Relaxed structures from a DFT study of an adlayer of NO on Al/Ni-terminated NiAl(110)

They can include metastable forms and reference structures, such as a clean host or a free molecule. Learned potentials proposed many of the starting structures, and made any amorphous part.

A slab (Al32NNi32O), relaxed in rev-vdW-DF2 with the first 32 atoms held:
66
Lattice="9.9787 0 0 -3.3262 9.408 0 0 0 22.5" pbc="T T F"
Ni 0 0 6
Al 2.495 0 6
Ni 4.989 0 6
Al 7.484 0 6
Al -0.832 2.352 6
Ni 1.663 2.352 6
Al 4.158 2.352 6
Ni 6.652 2.352 6
Ni -1.663 4.704 6
Al 0.832 4.704 6
Ni 3.326 4.704 6
Al 5.821 4.704 6
Al -2.495 7.056 6
Ni 0 7.056 6
Al 2.495 7.056 6
Ni 4.989 7.056 6
Al 0.832 1.176 8.037
Ni 3.326 1.176 8.037
Al 5.821 1.176 8.037
Ni 8.316 1.176 8.037
Ni 0 3.528 8.037
Al 2.495 3.528 8.037
Ni 4.989 3.528 8.037
Al 7.484 3.528 8.037
Al -0.832 5.88 8.037
Ni 1.663 5.88 8.037
Al 4.158 5.88 8.037
Ni 6.653 5.88 8.037
Ni -1.663 8.232 8.037
Al 0.832 8.232 8.037
Ni 3.326 8.232 8.037
Al 5.821 8.232 8.037
Al 2.485 0.001 10.049
Ni 4.964 0.015 10.019
Al 7.474 0.006 10.037
Al 9.126 2.326 10.004
Al 4.151 2.358 10.038
Ni 6.63 2.37 10.019
Al 5.817 4.712 10.049
Al -2.496 7.057 10.039
Al 2.512 7.085 10.005
Ni 5.009 7.057 10.017
Ni 6.658 9.389 10.017
Ni 1.669 2.393 10.102
Ni -1.64 4.73 10.076
Ni 3.29 4.687 10.103
Ni -0.016 7.027 10.075
Al 0.837 4.701 10.169
Ni 3.3 1.206 11.967
Ni 8.271 1.158 11.967
Ni -0.261 3.272 12.024
Ni 4.953 3.543 11.967
Ni 6.662 5.898 11.98
Ni 1.817 6.213 12.025
Ni -1.677 8.217 11.981
Ni 3.329 8.281 11.968
Al 0.811 1.097 12.145
Al 4.225 5.926 12.144
Al 5.789 1.198 12.174
Al 7.358 3.51 12.18
Al -0.902 5.929 12.247
Al 5.809 8.241 12.172
Al 0.806 8.357 12.181
Al 2.551 3.488 12.302
N 0.655 4.829 12.604
O 1.482 4.244 13.623

A slab (Al32N2Ni32O2), relaxed in rev-vdW-DF2 with the first 32 atoms held:
68
Lattice="9.9787 0 0 -3.3262 9.408 0 0 0 22.5" pbc="T T F"
Ni 0 0 6
Al 2.495 0 6
Ni 4.989 0 6
Al 7.484 0 6
Al -0.832 2.352 6
Ni 1.663 2.352 6
Al 4.158 2.352 6
Ni 6.652 2.352 6
Ni -1.663 4.704 6
Al 0.832 4.704 6
Ni 3.326 4.704 6
Al 5.821 4.704 6
Al -2.495 7.056 6
Ni 0 7.056 6
Al 2.495 7.056 6
Ni 4.989 7.056 6
Al 0.832 1.176 8.037
Ni 3.326 1.176 8.037
Al 5.821 1.176 8.037
Ni 8.316 1.176 8.037
Ni 0 3.528 8.037
Al 2.495 3.528 8.037
Ni 4.989 3.528 8.037
Al 7.484 3.528 8.037
Al -0.832 5.88 8.037
Ni 1.663 5.88 8.037
Al 4.158 5.88 8.037
Ni 6.653 5.88 8.037
Ni -1.663 8.232 8.037
Al 0.832 8.232 8.037
Ni 3.326 8.232 8.037
Al 5.821 8.232 8.037
Al 9.137 2.317 9.991
Al 4.168 2.387 9.991
Ni 6.652 2.352 10.005
Al 5.825 4.706 10.03
Al 7.468 7.026 9.998
Al 2.51 7.086 9.998
Ni 4.989 7.056 10.008
Al 4.154 9.406 10.029
Al 2.483 0.006 10.13
Ni 4.949 0.002 10.06
Ni -1.623 4.702 10.06
Al 0.843 4.698 10.13
Ni 3.289 4.711 10.082
Ni 0 7.056 10.137
Ni -3.289 9.401 10.082
Ni 1.663 2.352 10.206
Ni 8.318 1.143 11.953
Ni 3.549 1.425 12.001
Ni -0.223 3.279 12
Ni 4.987 3.561 11.953
Ni 6.653 5.843 11.968
Ni 1.819 6.189 12.032
Ni -1.819 7.923 12.032
Ni 3.326 8.27 11.968
Al 5.915 1.218 12.191
Al 7.39 3.486 12.191
Al -0.883 5.762 12.244
Al 4.224 5.919 12.165
Al 5.755 8.193 12.165
Al 0.883 8.35 12.245
Al 0.772 1.099 12.295
Al 2.554 3.605 12.295
N 0.719 4.793 12.708
N -0.719 9.319 12.708
O 1.849 0.587 13.717
O 1.478 4.117 13.717

A slab (Al32N2Ni32O2), relaxed in rev-vdW-DF2 with the first 32 atoms held:
68
Lattice="9.9787 0 0 -3.3262 9.408 0 0 0 22.5" pbc="T T F"
Ni 0 0 6
Al 2.495 0 6
Ni 4.989 0 6
Al 7.484 0 6
Al -0.832 2.352 6
Ni 1.663 2.352 6
Al 4.158 2.352 6
Ni 6.652 2.352 6
Ni -1.663 4.704 6
Al 0.832 4.704 6
Ni 3.326 4.704 6
Al 5.821 4.704 6
Al -2.495 7.056 6
Ni 0 7.056 6
Al 2.495 7.056 6
Ni 4.989 7.056 6
Al 0.832 1.176 8.037
Ni 3.326 1.176 8.037
Al 5.821 1.176 8.037
Ni 8.316 1.176 8.037
Ni 0 3.528 8.037
Al 2.495 3.528 8.037
Ni 4.989 3.528 8.037
Al 7.484 3.528 8.037
Al -0.832 5.88 8.037
Ni 1.663 5.88 8.037
Al 4.158 5.88 8.037
Ni 6.653 5.88 8.037
Ni -1.663 8.232 8.037
Al 0.832 8.232 8.037
Ni 3.326 8.232 8.037
Al 5.821 8.232 8.037
Al 2.501 0.037 9.993
Ni 4.986 0.02 10.004
Al 7.471 0.009 10.021
Ni 6.632 2.349 10.005
Al 9.12 2.333 10.007
Al 4.142 2.363 10.02
Al 5.788 4.686 9.994
Al 2.504 7.087 10.007
Ni 1.647 2.414 10.08
Al 0.815 4.716 10.119
Ni 3.262 4.698 10.08
Ni 5.021 7.086 10.054
Ni 6.635 9.369 10.054
Ni -1.65 4.75 10.154
Ni -0.039 7.029 10.155
Al -2.487 7.051 10.158
Ni 3.285 1.258 11.949
Ni 8.257 1.156 11.965
Ni -0.292 3.348 12.033
Ni 4.898 3.538 11.951
Ni 6.406 5.638 12.006
Ni 1.735 6.215 12.033
Ni 3.326 8.293 11.964
Ni -1.516 8.548 12.007
Al 0.772 1.233 12.146
Al 4.085 5.917 12.145
Al 5.768 1.214 12.18
Al 7.324 3.425 12.175
Al 5.746 8.287 12.247
Al 0.876 8.416 12.175
Al 2.497 3.526 12.342
Al -0.797 5.856 12.325
N 7.299 7.189 12.634
N 0.745 4.765 12.764
O -1.839 6.596 13.645
O 1.561 4.188 13.79

A slab (Al32N2Ni32O2), relaxed in rev-vdW-DF2 with the first 32 atoms held:
68
Lattice="9.9787 0 0 -3.3262 9.408 0 0 0 22.5" pbc="T T F"
Ni 0 0 6
Al 2.495 0 6
Ni 4.989 0 6
Al 7.484 0 6
Al -0.832 2.352 6
Ni 1.663 2.352 6
Al 4.158 2.352 6
Ni 6.652 2.352 6
Ni -1.663 4.704 6
Al 0.832 4.704 6
Ni 3.326 4.704 6
Al 5.821 4.704 6
Al -2.495 7.056 6
Ni 0 7.056 6
Al 2.495 7.056 6
Ni 4.989 7.056 6
Al 0.832 1.176 8.037
Ni 3.326 1.176 8.037
Al 5.821 1.176 8.037
Ni 8.316 1.176 8.037
Ni 0 3.528 8.037
Al 2.495 3.528 8.037
Ni 4.989 3.528 8.037
Al 7.484 3.528 8.037
Al -0.832 5.88 8.037
Ni 1.663 5.88 8.037
Al 4.158 5.88 8.037
Ni 6.653 5.88 8.037
Ni -1.663 8.232 8.037
Al 0.832 8.232 8.037
Ni 3.326 8.232 8.037
Al 5.821 8.232 8.037
Al 7.469 0.011 10.02
Al 9.115 2.335 9.994
Al 5.83 4.736 10.006
Al 2.5 7.093 9.993
Ni 4.984 7.075 10.005
Al 7.47 7.065 10.021
Al -0.859 9.388 10.007
Ni 6.632 9.404 10.004
Ni 4.973 0.062 10.08
Ni 6.59 2.346 10.081
Al 4.143 2.364 10.12
Ni -1.633 4.734 10.052
Ni -0.018 7.017 10.055
Ni 1.677 2.399 10.155
Al 0.838 4.699 10.155
Ni 3.287 4.678 10.152
Ni 3.036 0.996 12.03
Ni 8.226 1.187 11.95
Ni -0.245 3.284 12.008
Ni 5.062 3.866 12.033
Ni 6.651 5.941 11.965
Ni 1.807 6.193 12.006
Ni -1.722 8.211 11.966
Ni 3.284 8.315 11.95
Al 7.412 3.566 12.144
Al 0.771 8.288 12.146
Al 0.674 1.072 12.174
Al -0.907 5.933 12.247
Al 4.2 6.066 12.177
Al 5.767 8.269 12.18
Al 5.825 1.173 12.34
Al 2.527 3.508 12.326
N 0.644 4.836 12.638
N 4.071 2.415 12.759
O 1.482 4.236 13.649
O 4.888 1.842 13.785

A slab (Al32N4Ni32O4), relaxed in rev-vdW-DF2 with the first 32 atoms held:
72
Lattice="9.9787 0 0 -3.3262 9.408 0 0 0 22.5" pbc="T T F"
Ni 0 0 6
Al 2.495 0 6
Ni 4.989 0 6
Al 7.484 0 6
Al -0.832 2.352 6
Ni 1.663 2.352 6
Al 4.158 2.352 6
Ni 6.652 2.352 6
Ni -1.663 4.704 6
Al 0.832 4.704 6
Ni 3.326 4.704 6
Al 5.821 4.704 6
Al -2.495 7.056 6
Ni 0 7.056 6
Al 2.495 7.056 6
Ni 4.989 7.056 6
Al 0.832 1.176 8.037
Ni 3.326 1.176 8.037
Al 5.821 1.176 8.037
Ni 8.316 1.176 8.037
Ni 0 3.528 8.037
Al 2.495 3.528 8.037
Ni 4.989 3.528 8.037
Al 7.484 3.528 8.037
Al -0.832 5.88 8.037
Ni 1.663 5.88 8.037
Al 4.158 5.88 8.037
Ni 6.653 5.88 8.037
Ni -1.663 8.232 8.037
Al 0.832 8.232 8.037
Ni 3.326 8.232 8.037
Al 5.821 8.232 8.037
Al 2.469 0.019 9.953
Al 9.121 2.371 9.953
Al 5.795 4.723 9.953
Al 2.469 7.075 9.953
Al 7.458 0.018 10.086
Ni 4.99 0.083 10.103
Ni 6.576 2.324 10.104
Ni 1.664 2.435 10.103
Al 4.132 2.37 10.086
Al 0.806 4.722 10.086
Ni 3.249 4.676 10.104
Ni -1.662 4.787 10.103
Ni -0.077 7.028 10.104
Ni 4.99 7.139 10.103
Al 7.458 7.074 10.086
Ni 6.576 9.38 10.104
Ni 3.059 1.085 11.954
Ni 8.313 1.458 11.954
Ni -0.267 3.437 11.954
Ni 4.987 3.81 11.954
Ni 6.385 5.789 11.954
Ni 1.661 6.162 11.954
Ni 3.059 8.141 11.954
Ni -1.666 8.514 11.954
Al 0.708 1.264 12.12
Al 7.36 3.616 12.12
Al 4.034 5.968 12.12
Al 0.707 8.32 12.12
Al 5.829 1.171 12.364
Al 2.503 3.523 12.364
Al -0.823 5.875 12.364
Al 5.829 8.227 12.364
N 7.369 0.081 12.797
N 4.043 2.433 12.798
N 0.717 4.785 12.798
N 7.369 7.138 12.798
O 4.898 1.829 13.776
O 1.572 4.181 13.775
O -1.755 6.533 13.775
O 4.897 8.885 13.775

A slab (Al32N4Ni32O4), relaxed in rev-vdW-DF2 with the first 32 atoms held:
72
Lattice="9.9787 0 0 -3.3262 9.408 0 0 0 22.5" pbc="T T F"
Ni 0 0 6
Al 2.495 0 6
Ni 4.989 0 6
Al 7.484 0 6
Al -0.832 2.352 6
Ni 1.663 2.352 6
Al 4.158 2.352 6
Ni 6.652 2.352 6
Ni -1.663 4.704 6
Al 0.832 4.704 6
Ni 3.326 4.704 6
Al 5.821 4.704 6
Al -2.495 7.056 6
Ni 0 7.056 6
Al 2.495 7.056 6
Ni 4.989 7.056 6
Al 0.832 1.176 8.037
Ni 3.326 1.176 8.037
Al 5.821 1.176 8.037
Ni 8.316 1.176 8.037
Ni 0 3.528 8.037
Al 2.495 3.528 8.037
Ni 4.989 3.528 8.037
Al 7.484 3.528 8.037
Al -0.832 5.88 8.037
Ni 1.663 5.88 8.037
Al 4.158 5.88 8.037
Ni 6.653 5.88 8.037
Ni -1.663 8.232 8.037
Al 0.832 8.232 8.037
Ni 3.326 8.232 8.037
Al 5.821 8.232 8.037
Al 2.47 0.018 9.953
Al 9.122 2.37 9.954
Al 5.795 4.722 9.954
Al 2.47 7.074 9.953
Al 7.459 0.018 10.087
Ni 4.992 0.083 10.104
Ni 6.577 2.324 10.103
Ni 1.665 2.433 10.103
Al 4.134 2.369 10.086
Al 0.807 4.721 10.086
Ni 3.249 4.674 10.104
Ni -1.661 4.786 10.104
Ni -0.076 7.027 10.104
Ni 4.993 7.138 10.104
Al 7.46 7.074 10.087
Ni 6.576 9.38 10.104
Ni 3.061 1.083 11.955
Ni 8.314 1.458 11.955
Ni -0.266 3.437 11.956
Ni 4.988 3.808 11.955
Ni 6.387 5.788 11.955
Ni 1.662 6.16 11.954
Ni 3.062 8.14 11.954
Ni -1.665 8.514 11.955
Al 0.709 1.263 12.121
Al 7.362 3.615 12.12
Al 4.036 5.967 12.12
Al 0.709 8.319 12.119
Al 5.832 1.169 12.363
Al 2.505 3.52 12.363
Al -0.821 5.873 12.364
Al 5.831 8.224 12.363
N 7.373 0.079 12.795
N 4.046 2.43 12.796
N 0.721 4.784 12.798
N 7.373 7.135 12.795
O 4.901 1.828 13.775
O 1.576 4.179 13.774
O -1.753 6.53 13.775
O 4.903 8.885 13.775

A slab (Al32N5Ni32O5), relaxed in rev-vdW-DF2 with the first 32 atoms held:
74
Lattice="9.9787 0 0 -3.3262 9.408 0 0 0 22.5" pbc="T T F"
Ni 0 0 6
Al 2.495 0 6
Ni 4.989 0 6
Al 7.484 0 6
Al -0.832 2.352 6
Ni 1.663 2.352 6
Al 4.158 2.352 6
Ni 6.652 2.352 6
Ni -1.663 4.704 6
Al 0.832 4.704 6
Ni 3.326 4.704 6
Al 5.821 4.704 6
Al -2.495 7.056 6
Ni 0 7.056 6
Al 2.495 7.056 6
Ni 4.989 7.056 6
Al 0.832 1.176 8.037
Ni 3.326 1.176 8.037
Al 5.821 1.176 8.037
Ni 8.316 1.176 8.037
Ni 0 3.528 8.037
Al 2.495 3.528 8.037
Ni 4.989 3.528 8.037
Al 7.484 3.528 8.037
Al -0.832 5.88 8.037
Ni 1.663 5.88 8.037
Al 4.158 5.88 8.037
Ni 6.653 5.88 8.037
Ni -1.663 8.232 8.037
Al 0.832 8.232 8.037
Ni 3.326 8.232 8.037
Al 5.821 8.232 8.037
Al 2.464 0.022 9.945
Al 2.462 7.079 9.941
Al 9.129 2.365 9.951
Al 5.806 4.715 9.965
Al 7.461 0.004 10.078
Ni 4.983 0.081 10.092
Ni 6.564 2.305 10.108
Ni 1.675 2.443 10.105
Al 4.132 2.37 10.085
Al 0.82 4.724 10.079
Ni -1.648 4.803 10.107
Ni -0.079 7.035 10.093
Al 7.458 7.074 10.085
Ni 6.57 9.366 10.104
Ni 3.291 4.687 10.17
Ni 4.994 7.096 10.17
Ni 3.07 1.08 11.943
Ni 1.602 6.189 11.936
Ni 3.014 8.187 11.935
Ni -1.658 8.506 11.942
Ni 8.361 1.395 11.956
Ni -0.192 3.412 11.955
Al 7.464 3.542 12.035
Ni 5.092 3.776 12.028
Ni 6.453 5.701 12.029
Al 0.734 1.245 12.132
Al 3.939 6.035 12.126
Al 0.689 8.332 12.141
Al 5.839 1.187 12.403
Al 2.509 3.479 12.355
Al -0.837 5.859 12.402
Al 5.872 8.236 12.355
N 7.367 0.066 12.815
N 4.057 2.415 12.824
N 0.73 4.792 12.815
N 7.391 7.131 12.823
N 5.121 5.198 13.389
O 4.857 1.761 13.82
O 1.655 4.246 13.76
O -1.703 6.595 13.819
O 4.861 8.779 13.76
O 5.364 5.027 14.571

A slab (Al32N5Ni32O5), relaxed in rev-vdW-DF2 with the first 32 atoms held:
74
Lattice="9.9787 0 0 -3.3262 9.408 0 0 0 22.5" pbc="T T F"
Ni 0 0 6
Al 2.495 0 6
Ni 4.989 0 6
Al 7.484 0 6
Al -0.832 2.352 6
Ni 1.663 2.352 6
Al 4.158 2.352 6
Ni 6.652 2.352 6
Ni -1.663 4.704 6
Al 0.832 4.704 6
Ni 3.326 4.704 6
Al 5.821 4.704 6
Al -2.495 7.056 6
Ni 0 7.056 6
Al 2.495 7.056 6
Ni 4.989 7.056 6
Al 0.832 1.176 8.037
Ni 3.326 1.176 8.037
Al 5.821 1.176 8.037
Ni 8.316 1.176 8.037
Ni 0 3.528 8.037
Al 2.495 3.528 8.037
Ni 4.989 3.528 8.037
Al 7.484 3.528 8.037
Al -0.832 5.88 8.037
Ni 1.663 5.88 8.037
Al 4.158 5.88 8.037
Ni 6.653 5.88 8.037
Ni -1.663 8.232 8.037
Al 0.832 8.232 8.037
Ni 3.326 8.232 8.037
Al 5.821 8.232 8.037
Al 2.475 0.014 9.945
Al 9.145 2.353 9.949
Al 2.463 7.079 9.939
Al 5.797 4.721 9.985
Al 7.462 0.015 10.071
Ni 4.999 0.1 10.103
Ni 6.598 2.344 10.129
Ni 1.674 2.431 10.097
Al 4.145 2.375 10.098
Al 0.81 4.719 10.07
Ni 3.261 4.658 10.107
Ni -1.676 4.758 10.13
Ni -0.091 7.013 10.104
Ni 5.011 7.133 10.108
Al 7.459 7.061 10.097
Ni 6.581 9.372 10.095
Ni 3.072 1.084 11.938
Ni 1.632 6.172 11.939
Ni 3.04 8.164 11.939
Ni -1.661 8.502 11.939
Ni 8.367 1.385 11.954
Ni -0.182 3.41 11.953
Ni 4.933 3.875 12.049
Ni 6.308 5.817 12.047
Al 0.739 1.241 12.128
Al 7.475 3.533 12.074
Al 3.965 6.016 12.063
Al 0.702 8.324 12.119
Al 5.862 1.145 12.359
Al 2.492 3.493 12.393
Al -0.791 5.854 12.358
Al 5.853 8.246 12.392
N 7.384 0.049 12.829
N 4.052 2.412 12.821
N 0.748 4.782 12.828
N 7.391 7.136 12.822
N 6.314 4.356 13.342
O 4.881 1.723 13.761
O 1.621 4.22 13.808
O -1.659 6.587 13.762
O 4.875 8.815 13.809
O 6.11 4.503 14.539

A slab (Al32N8Ni32O8), relaxed in rev-vdW-DF2 with the first 32 atoms held:
80
Lattice="9.9787 0 0 -3.3262 9.408 0 0 0 22.5" pbc="T T F"
Ni 0 0 6
Al 2.495 0 6
Ni 4.989 0 6
Al 7.484 0 6
Al -0.832 2.352 6
Ni 1.663 2.352 6
Al 4.158 2.352 6
Ni 6.652 2.352 6
Ni -1.663 4.704 6
Al 0.832 4.704 6
Ni 3.326 4.704 6
Al 5.821 4.704 6
Al -2.495 7.056 6
Ni 0 7.056 6
Al 2.495 7.056 6
Ni 4.989 7.056 6
Al 0.832 1.176 8.037
Ni 3.326 1.176 8.037
Al 5.821 1.176 8.037
Ni 8.316 1.176 8.037
Ni 0 3.528 8.037
Al 2.495 3.528 8.037
Ni 4.989 3.528 8.037
Al 7.484 3.528 8.037
Al -0.832 5.88 8.037
Ni 1.663 5.88 8.037
Al 4.158 5.88 8.037
Ni 6.653 5.88 8.037
Ni -1.663 8.232 8.037
Al 0.832 8.232 8.037
Ni 3.326 8.232 8.037
Al 5.821 8.232 8.037
Al 4.141 2.364 10.033
Al 9.13 2.364 10.033
Al 0.846 4.694 9.955
Al 5.836 4.693 9.955
Al 2.478 7.068 10.033
Al 7.467 7.068 10.033
Al -0.817 9.397 9.955
Al 4.173 9.397 9.955
Ni 0.029 0.026 10.172
Ni 5.018 0.026 10.172
Ni 1.648 2.316 10.172
Ni 6.638 2.317 10.172
Ni -1.635 4.73 10.172
Ni 3.354 4.73 10.172
Ni -0.015 7.021 10.172
Ni 4.974 7.02 10.172
Ni 3.263 0.914 12.007
Ni 8.252 0.914 12.007
Ni 0.226 3.674 12.007
Ni 5.216 3.675 12.007
Ni 1.6 5.618 12.007
Ni 6.589 5.618 12.007
Ni -1.437 8.379 12.007
Ni 3.553 8.379 12.007
Al 7.595 3.45 12.22
Al 2.604 3.45 12.22
Al 0.942 8.153 12.22
Al 5.932 8.153 12.219
Al 0.652 1.303 12.252
Al 5.64 1.303 12.251
Al -1.012 6.007 12.253
Al 3.978 6.007 12.252
N -0.831 2.351 12.925
N 4.158 2.352 12.925
N -2.495 7.056 12.925
N 2.495 7.056 12.925
N 1.928 0.401 13.342
N 6.916 0.401 13.341
N 0.263 5.105 13.341
N 5.253 5.105 13.342
O 3.278 2.974 13.857
O 8.267 2.973 13.857
O 1.614 7.678 13.857
O 6.604 7.678 13.857
O 2.164 0.233 14.53
O 7.153 0.234 14.529
O 0.499 4.936 14.53
O 5.491 4.938 14.53

A slab (Al32N8Ni32O8), relaxed in rev-vdW-DF2 with the first 32 atoms held:
80
Lattice="9.9787 0 0 -3.3262 9.408 0 0 0 22.5" pbc="T T F"
Ni 0 0 6
Al 2.495 0 6
Ni 4.989 0 6
Al 7.484 0 6
Al -0.832 2.352 6
Ni 1.663 2.352 6
Al 4.158 2.352 6
Ni 6.652 2.352 6
Ni -1.663 4.704 6
Al 0.832 4.704 6
Ni 3.326 4.704 6
Al 5.821 4.704 6
Al -2.495 7.056 6
Ni 0 7.056 6
Al 2.495 7.056 6
Ni 4.989 7.056 6
Al 0.832 1.176 8.037
Ni 3.326 1.176 8.037
Al 5.821 1.176 8.037
Ni 8.316 1.176 8.037
Ni 0 3.528 8.037
Al 2.495 3.528 8.037
Ni 4.989 3.528 8.037
Al 7.484 3.528 8.037
Al -0.832 5.88 8.037
Ni 1.663 5.88 8.037
Al 4.158 5.88 8.037
Ni 6.653 5.88 8.037
Ni -1.663 8.232 8.037
Al 0.832 8.232 8.037
Ni 3.326 8.232 8.037
Al 5.821 8.232 8.037
Ni 8.252 4.676 9.945
Ni 0.006 7.125 9.945
Al 7.466 7.068 9.918
Al 4.171 2.343 9.958
Al 0.816 4.715 9.959
Al 4.186 9.389 9.962
Al 2.508 0.006 10.063
Ni 1.654 2.325 10.147
Al -0.805 2.377 10.149
Ni 6.697 2.389 10.136
Ni 3.348 4.722 10.147
Al 5.819 4.689 10.063
Al 2.481 7.024 10.148
Ni 1.644 9.354 10.136
Ni 0.043 0.034 10.249
Ni 4.972 7.003 10.25
Ni -0.443 4.165 11.946
Ni 7.187 5.796 11.895
Ni 0.917 6.086 11.945
Ni -1.406 7.752 11.894
Ni 8.098 1.047 12.01
Ni 3.267 1.52 12.017
Ni 4.644 3.469 12.017
Ni 3.378 8.482 12.011
Al 5.747 1.23 12.066
Al 2.209 3.729 12.161
Al 5.943 8.145 12.163
Al 0.933 1.023 12.362
Al 4.333 5.836 12.363
Al 0.906 8.411 12.549
Al 7.342 3.399 12.558
N 9.044 2.508 12.733
N 2.314 7.104 12.733
N 5.823 4.779 12.886
N -0.898 9.377 12.882
N 0.919 4.644 13.151
N 7.243 7.226 13.164
N 4.681 9.042 13.346
N 4.303 2.248 13.398
O 0.057 1.986 13.599
O 3.135 6.344 13.601
Al -0.929 5.96 13.686
O 5.324 1.525 13.871
O 6.55 4.184 13.984
O -0.095 8.886 13.982
O 0.418 4.998 14.413
O -2.278 6.899 14.431
O 4.445 9.209 14.53

A slab (Al32N8Ni32O8), relaxed in rev-vdW-DF2 with the first 32 atoms held:
80
Lattice="9.9787 0 0 -3.3262 9.408 0 0 0 22.5" pbc="T T F"
Ni 0 0 6
Al 2.495 0 6
Ni 4.989 0 6
Al 7.484 0 6
Al -0.832 2.352 6
Ni 1.663 2.352 6
Al 4.158 2.352 6
Ni 6.652 2.352 6
Ni -1.663 4.704 6
Al 0.832 4.704 6
Ni 3.326 4.704 6
Al 5.821 4.704 6
Al -2.495 7.056 6
Ni 0 7.056 6
Al 2.495 7.056 6
Ni 4.989 7.056 6
Al 0.832 1.176 8.037
Ni 3.326 1.176 8.037
Al 5.821 1.176 8.037
Ni 8.316 1.176 8.037
Ni 0 3.528 8.037
Al 2.495 3.528 8.037
Ni 4.989 3.528 8.037
Al 7.484 3.528 8.037
Al -0.832 5.88 8.037
Ni 1.663 5.88 8.037
Al 4.158 5.88 8.037
Ni 6.653 5.88 8.037
Ni -1.663 8.232 8.037
Al 0.832 8.232 8.037
Ni 3.326 8.232 8.037
Al 5.821 8.232 8.037
Al 0.844 4.695 9.945
Al 4.174 9.396 9.946
Al 4.148 2.359 10.034
Al 9.133 2.363 10.026
Al 5.842 4.693 9.957
Al 2.48 7.066 10.026
Al 7.481 7.058 10.045
Al -0.815 9.392 9.957
Ni 0.034 0.024 10.157
Ni 5.018 0.022 10.165
Ni 1.657 2.322 10.173
Ni 6.641 2.318 10.165
Ni -1.63 4.729 10.204
Ni 3.352 4.72 10.174
Ni -0.013 7.016 10.205
Ni 4.978 7.016 10.157
Ni 3.272 0.903 12.011
Ni 8.247 0.916 11.99
Ni 0.244 3.666 11.987
Ni 5.229 3.67 12.011
Ni 1.614 5.603 11.987
Ni 6.601 5.608 12.016
Ni -1.424 8.371 12.016
Ni 3.548 8.383 11.99
Al 0.652 1.294 12.239
Al 5.65 1.296 12.243
Al 2.629 3.432 12.23
Al 7.604 3.446 12.22
Al 3.986 6.01 12.239
Al 0.949 8.146 12.221
Al 5.917 8.163 12.18
Al -1.002 6 12.381
N -0.824 2.344 12.915
N 4.175 2.34 12.921
N 2.504 7.051 12.915
N 7.443 7.085 12.893
N 1.923 0.406 13.338
N 6.921 0.398 13.336
N 5.247 5.107 13.338
N 0.695 4.8 13.408
O 1.631 7.66 13.85
O 6.564 7.707 13.828
O 3.295 2.962 13.859
O 8.29 2.964 13.85
O -0.273 5.484 13.985
O 2.154 0.242 14.528
O 7.17 0.222 14.52
O 5.479 4.944 14.528

A slab (Al32N8Ni32O8), relaxed in rev-vdW-DF2 with the first 32 atoms held:
80
Lattice="9.9787 0 0 -3.3262 9.408 0 0 0 22.5" pbc="T T F"
Ni 0 0 6
Al 2.495 0 6
Ni 4.989 0 6
Al 7.484 0 6
Al -0.832 2.352 6
Ni 1.663 2.352 6
Al 4.158 2.352 6
Ni 6.652 2.352 6
Ni -1.663 4.704 6
Al 0.832 4.704 6
Ni 3.326 4.704 6
Al 5.821 4.704 6
Al -2.495 7.056 6
Ni 0 7.056 6
Al 2.495 7.056 6
Ni 4.989 7.056 6
Al 0.832 1.176 8.037
Ni 3.326 1.176 8.037
Al 5.821 1.176 8.037
Ni 8.316 1.176 8.037
Ni 0 3.528 8.037
Al 2.495 3.528 8.037
Ni 4.989 3.528 8.037
Al 7.484 3.528 8.037
Al -0.832 5.88 8.037
Ni 1.663 5.88 8.037
Al 4.158 5.88 8.037
Ni 6.653 5.88 8.037
Ni -1.663 8.232 8.037
Al 0.832 8.232 8.037
Ni 3.326 8.232 8.037
Al 5.821 8.232 8.037
Al 7.456 7.077 9.914
Al 4.196 9.38 9.945
Al 4.156 2.353 9.976
Al 0.816 4.715 9.954
Ni 8.247 4.674 9.964
Ni 0.005 7.131 9.964
Al 2.507 0.023 10.079
Al -0.808 2.373 10.141
Ni 6.708 2.39 10.113
Al 5.803 4.684 10.077
Al 2.481 7.025 10.144
Ni 1.645 9.342 10.112
Ni 1.652 2.347 10.164
Ni 3.328 4.715 10.163
Ni 0.061 0.08 10.271
Ni 4.934 6.972 10.271
Al 5.746 1.227 11.921
Ni -0.383 4.109 11.93
Ni 7.108 5.85 11.888
Ni 0.98 6.046 11.932
Ni -1.481 7.81 11.892
Ni 8.131 1.001 12.026
Ni 3.428 8.461 12.025
Ni 3.26 1.525 12.072
Ni 4.64 3.474 12.073
Al 5.941 8.148 12.12
Al 2.235 3.713 12.225
Al 0.905 1.029 12.439
Al 4.324 5.859 12.439
Al 7.367 3.427 12.489
Al 0.886 8.375 12.493
N 9.036 2.5 12.774
N 2.315 7.107 12.771
N 5.824 4.78 12.892
N -0.904 9.382 12.892
N 0.909 4.647 13.179
N 4.713 1.96 13.332
N -2.434 7.013 13.351
N 7.415 0.047 13.466
Al -0.954 5.949 13.557
O 0.021 1.982 13.682
O 3.125 6.372 13.679
O 6.484 7.761 13.838
O 6.615 4.167 13.96
O -0.061 8.847 13.96
O 0.346 5.043 14.416
O 4.587 2.05 14.545
O 7.373 0.075 14.652
